Relaxed surfaces of RhGa3Cu12 (P4/mmm)

Miller indices refer to the conventional cell with roughly a = 2.9 Å, c = 22.7 Å. A slab's termination, or an adsorbate's site, needn't be the most stable one. Unless it was free, the lattice is the bulk crystal's, which may come from another functional.

A (001) slab (24 Cu, 6 Ga and 2 Rh atoms), relaxed in RPBE:
32
Lattice="3.0485 0 0 0 6.0969 0 0 0 36.9016" pbc="T T F"
Ga 0 0 7.438
Cu 1.524 1.674 8.663
Cu 1.524 4.423 8.663
Cu 0 0 10.044
Cu 0 3.048 10.093
Cu 1.524 1.507 11.401
Cu 1.524 4.59 11.401
Cu 0 3.048 12.745
Cu 0 0 12.767
Cu 1.524 1.529 14.103
Cu 1.524 4.568 14.103
Cu 0 0 15.47
Cu 0 3.048 15.466
Ga 1.524 1.534 16.911
Ga 1.524 4.563 16.911
Rh 0 0 18.428
Rh 0 3.048 18.473
Ga 1.524 1.515 19.991
Ga 1.524 4.582 19.991
Cu 0 0 21.436
Cu 0 3.048 21.431
Cu 1.524 1.52 22.799
Cu 1.524 4.577 22.799
Cu 0 3.048 24.135
Cu 0 0 24.157
Cu 1.524 1.541 25.501
Cu 1.524 4.556 25.501
Cu 0 0 26.809
Cu 0 3.048 26.858
Cu 1.524 1.374 28.239
Cu 1.524 4.722 28.239
Ga 0 3.048 29.463

A (001) slab with H added as an adsorbate (48 Cu, 12 Ga, 1 H and 4 Rh atoms), relaxed in RPBE with the first 34 atoms held:
65
Lattice="6.0969 0 0 0 6.0969 0 0 0 36.9016" pbc="T T F"
Ga 0 0 6.188
Ga 3.048 0 6.188
Cu 1.524 1.674 7.413
Cu 4.573 1.674 7.413
Cu 1.524 4.423 7.413
Cu 4.573 4.423 7.413
Cu 0 0 8.794
Cu 3.048 0 8.794
Cu 0 3.048 8.843
Cu 3.048 3.048 8.843
Cu 1.524 1.507 10.151
Cu 4.573 1.507 10.151
Cu 1.524 4.59 10.151
Cu 4.573 4.59 10.151
Cu 0 0 11.517
Cu 3.048 0 11.517
Cu 0 3.048 11.495
Cu 3.048 3.048 11.495
Cu 1.524 1.529 12.853
Cu 4.573 1.529 12.853
Cu 1.524 4.568 12.853
Cu 4.573 4.568 12.853
Cu 0 0 14.22
Cu 3.048 0 14.22
Cu 0 3.048 14.216
Cu 3.048 3.048 14.216
Ga 1.524 1.534 15.661
Ga 4.573 1.534 15.661
Ga 1.524 4.563 15.661
Ga 4.573 4.563 15.661
Rh 0 0 17.178
Rh 3.048 0 17.178
Rh 0 3.048 17.223
Rh 3.048 3.048 17.223
Ga 4.522 1.46 18.747
Ga 1.579 1.574 18.754
Ga 1.464 4.526 18.751
Ga 4.633 4.637 18.753
Cu 0.151 0.152 20.218
Cu 5.946 2.899 20.216
Cu 3.193 3.192 20.195
Cu 2.901 5.947 20.207
Cu 4.394 1.345 21.551
Cu 1.7 1.699 21.556
Cu 1.344 4.394 21.562
Cu 4.75 4.748 21.554
Cu 0.185 0.193 22.892
Cu 5.9 2.853 22.911
Cu 3.241 3.239 22.864
Cu 2.862 5.898 22.892
Cu 4.365 1.315 24.226
Cu 1.725 1.713 24.212
Cu 1.307 4.374 24.221
Cu 4.788 4.776 24.231
Cu 3.249 3.276 25.462
Cu 0.211 0.211 25.568
Cu 5.887 2.814 25.59
Cu 2.842 5.866 25.587
Cu 4.344 1.275 26.867
Cu 1.733 1.706 26.852
Cu 1.299 4.396 26.883
Cu 4.829 4.821 26.901
Ga 3.221 3.301 28.08
Ga 5.933 2.905 28.273
H 6.045 2.46 29.783

A (001) slab with H added as an adsorbate (48 Cu, 12 Ga, 1 H and 4 Rh atoms), relaxed in RPBE with the first 34 atoms held:
65
Lattice="6.0969 0 0 0 6.0969 0 0 0 36.9016" pbc="T T F"
Ga 0 0 6.188
Ga 3.048 0 6.188
Cu 1.524 1.674 7.413
Cu 4.573 1.674 7.413
Cu 1.524 4.423 7.413
Cu 4.573 4.423 7.413
Cu 0 0 8.794
Cu 3.048 0 8.794
Cu 0 3.048 8.843
Cu 3.048 3.048 8.843
Cu 1.524 1.507 10.151
Cu 4.573 1.507 10.151
Cu 1.524 4.59 10.151
Cu 4.573 4.59 10.151
Cu 0 0 11.517
Cu 3.048 0 11.517
Cu 0 3.048 11.495
Cu 3.048 3.048 11.495
Cu 1.524 1.529 12.853
Cu 4.573 1.529 12.853
Cu 1.524 4.568 12.853
Cu 4.573 4.568 12.853
Cu 0 0 14.22
Cu 3.048 0 14.22
Cu 0 3.048 14.216
Cu 3.048 3.048 14.216
Ga 1.524 1.534 15.661
Ga 4.573 1.534 15.661
Ga 1.524 4.563 15.661
Ga 4.573 4.563 15.661
Rh 0 0 17.178
Rh 3.048 0 17.178
Rh 0 3.048 17.223
Rh 3.048 3.048 17.223
Ga 4.573 1.456 18.745
Ga 1.524 1.573 18.744
Ga 1.524 4.524 18.744
Ga 4.573 4.64 18.745
Cu 0.151 0 20.196
Cu 2.897 0 20.196
Cu 3.198 3.048 20.191
Cu 5.947 3.048 20.191
Cu 4.573 1.346 21.546
Cu 1.524 1.703 21.549
Cu 1.524 4.394 21.549
Cu 4.573 4.751 21.546
Cu 0.192 0 22.88
Cu 2.857 0 22.88
Cu 3.246 3.048 22.878
Cu 5.899 3.048 22.878
Cu 4.573 1.308 24.23
Cu 1.524 1.733 24.226
Cu 1.524 4.364 24.226
Cu 4.573 4.789 24.23
Cu 3.291 3.048 25.549
Cu 5.854 3.048 25.549
Cu 0.23 0 25.552
Cu 2.819 0 25.552
Cu 4.573 1.244 26.938
Cu 1.524 1.72 26.866
Cu 1.524 4.377 26.866
Cu 4.573 4.853 26.938
H 4.573 0 28.022
Ga 3.222 3.048 28.214
Ga 5.923 3.048 28.214

A (001) slab with H added as an adsorbate (48 Cu, 12 Ga, 1 H and 4 Rh atoms), relaxed in RPBE with the first 34 atoms held:
65
Lattice="6.0969 0 0 0 6.0969 0 0 0 36.9016" pbc="T T F"
Ga 0 0 6.188
Ga 3.048 0 6.188
Cu 1.524 1.674 7.413
Cu 4.573 1.674 7.413
Cu 1.524 4.423 7.413
Cu 4.573 4.423 7.413
Cu 0 0 8.794
Cu 3.048 0 8.794
Cu 0 3.048 8.843
Cu 3.048 3.048 8.843
Cu 1.524 1.507 10.151
Cu 4.573 1.507 10.151
Cu 1.524 4.59 10.151
Cu 4.573 4.59 10.151
Cu 0 0 11.517
Cu 3.048 0 11.517
Cu 0 3.048 11.495
Cu 3.048 3.048 11.495
Cu 1.524 1.529 12.853
Cu 4.573 1.529 12.853
Cu 1.524 4.568 12.853
Cu 4.573 4.568 12.853
Cu 0 0 14.22
Cu 3.048 0 14.22
Cu 0 3.048 14.216
Cu 3.048 3.048 14.216
Ga 1.524 1.534 15.661
Ga 4.573 1.534 15.661
Ga 1.524 4.563 15.661
Ga 4.573 4.563 15.661
Rh 0 0 17.178
Rh 3.048 0 17.178
Rh 0 3.048 17.223
Rh 3.048 3.048 17.223
Ga 1.526 1.457 18.747
Ga 4.571 1.57 18.746
Ga 4.571 4.527 18.746
Ga 1.526 4.64 18.747
Cu 3.198 0 20.211
Cu 5.947 0 20.201
Cu 0.148 3.048 20.193
Cu 2.905 3.048 20.193
Cu 1.525 1.351 21.55
Cu 1.525 4.746 21.55
Cu 4.575 1.699 21.554
Cu 4.575 4.397 21.554
Cu 3.245 0 22.901
Cu 5.916 0 22.887
Cu 0.182 3.048 22.89
Cu 2.856 3.048 22.878
Cu 1.55 1.311 24.228
Cu 4.545 1.716 24.244
Cu 4.545 4.381 24.244
Cu 1.55 4.786 24.228
Cu 5.858 0 25.516
Cu 0.249 3.048 25.509
Cu 2.85 3.048 25.565
Cu 3.257 0 25.692
Cu 1.44 1.265 26.917
Cu 4.683 1.721 26.916
Cu 4.683 4.376 26.916
Cu 1.44 4.832 26.917
H 2.473 0 27.366
Ga 2.888 3.048 28.172
Ga 0.227 3.048 28.266

A (001) slab (48 Cu, 12 Ga and 4 Rh atoms), relaxed in RPBE with the first 34 atoms held:
64
Lattice="6.0969 0 0 0 6.0969 0 0 0 36.9016" pbc="T T F"
Ga 0 0 6.188
Ga 3.048 0 6.188
Cu 1.524 1.674 7.413
Cu 4.573 1.674 7.413
Cu 1.524 4.423 7.413
Cu 4.573 4.423 7.413
Cu 0 0 8.794
Cu 3.048 0 8.794
Cu 0 3.048 8.843
Cu 3.048 3.048 8.843
Cu 1.524 1.507 10.151
Cu 4.573 1.507 10.151
Cu 1.524 4.59 10.151
Cu 4.573 4.59 10.151
Cu 0 0 11.517
Cu 3.048 0 11.517
Cu 0 3.048 11.495
Cu 3.048 3.048 11.495
Cu 1.524 1.529 12.853
Cu 4.573 1.529 12.853
Cu 1.524 4.568 12.853
Cu 4.573 4.568 12.853
Cu 0 0 14.22
Cu 3.048 0 14.22
Cu 0 3.048 14.216
Cu 3.048 3.048 14.216
Ga 1.524 1.534 15.661
Ga 4.573 1.534 15.661
Ga 1.524 4.563 15.661
Ga 4.573 4.563 15.661
Rh 0 0 17.178
Rh 3.048 0 17.178
Rh 0 3.048 17.223
Rh 3.048 3.048 17.223
Ga 4.519 1.456 18.745
Ga 1.579 1.57 18.747
Ga 1.469 4.524 18.747
Ga 4.626 4.639 18.745
Cu 0.152 0.146 20.21
Cu 5.948 2.904 20.2
Cu 3.197 3.188 20.2
Cu 2.895 5.945 20.211
Cu 4.399 1.34 21.545
Cu 4.746 4.751 21.545
Cu 1.697 1.699 21.554
Cu 1.351 4.391 21.554
Cu 0.19 0.186 22.887
Cu 5.896 2.86 22.871
Cu 3.25 3.229 22.873
Cu 2.858 5.904 22.887
Cu 4.373 1.303 24.219
Cu 1.721 1.724 24.213
Cu 1.328 4.364 24.211
Cu 4.771 4.785 24.219
Cu 5.884 2.832 25.5
Cu 3.261 3.256 25.509
Cu 0.227 0.202 25.561
Cu 2.82 5.884 25.56
Cu 4.347 1.248 26.851
Cu 1.725 1.689 26.897
Cu 1.327 4.398 26.899
Cu 4.795 4.838 26.853
Ga 5.887 2.834 28.132
Ga 3.258 3.247 28.148

A (001) slab with CH3 added as an adsorbate (1 C, 48 Cu, 12 Ga, 3 H and 4 Rh atoms), relaxed in RPBE with the first 34 atoms held:
68
Lattice="6.0969 0 0 0 6.0969 0 0 0 36.9016" pbc="T T F"
Ga 0 0 6.188
Ga 3.048 0 6.188
Cu 1.524 1.674 7.413
Cu 4.573 1.674 7.413
Cu 1.524 4.423 7.413
Cu 4.573 4.423 7.413
Cu 0 0 8.794
Cu 3.048 0 8.794
Cu 0 3.048 8.843
Cu 3.048 3.048 8.843
Cu 1.524 1.507 10.151
Cu 4.573 1.507 10.151
Cu 1.524 4.59 10.151
Cu 4.573 4.59 10.151
Cu 0 0 11.517
Cu 3.048 0 11.517
Cu 0 3.048 11.495
Cu 3.048 3.048 11.495
Cu 1.524 1.529 12.853
Cu 4.573 1.529 12.853
Cu 1.524 4.568 12.853
Cu 4.573 4.568 12.853
Cu 0 0 14.22
Cu 3.048 0 14.22
Cu 0 3.048 14.216
Cu 3.048 3.048 14.216
Ga 1.524 1.534 15.661
Ga 4.573 1.534 15.661
Ga 1.524 4.563 15.661
Ga 4.573 4.563 15.661
Rh 0 0 17.178
Rh 3.048 0 17.178
Rh 0 3.048 17.223
Rh 3.048 3.048 17.223
Ga 1.575 1.46 18.747
Ga 4.633 4.527 18.75
Ga 4.518 1.573 18.753
Ga 1.464 4.637 18.752
Cu 5.946 0.152 20.216
Cu 0.151 2.9 20.214
Cu 2.905 3.192 20.193
Cu 3.197 5.947 20.207
Cu 1.703 1.346 21.551
Cu 4.398 1.699 21.555
Cu 4.752 4.395 21.56
Cu 1.347 4.749 21.552
Cu 5.912 0.194 22.89
Cu 0.198 2.855 22.908
Cu 2.856 3.24 22.861
Cu 3.234 5.899 22.894
Cu 1.731 1.316 24.228
Cu 4.373 1.715 24.209
Cu 4.79 4.376 24.22
Cu 1.308 4.781 24.23
Cu 2.845 3.28 25.452
Cu 5.882 0.215 25.566
Cu 0.213 2.818 25.589
Cu 3.254 5.87 25.592
Cu 4.366 1.718 26.845
Cu 1.747 1.281 26.872
Cu 4.806 4.393 26.879
Cu 1.258 4.83 26.9
Ga 2.87 3.317 28.046
Ga 0.158 2.901 28.319
C 6.047 2.412 30.265
H 5.336 1.582 30.359
H 0.913 2.116 30.699
H 5.658 3.287 30.805
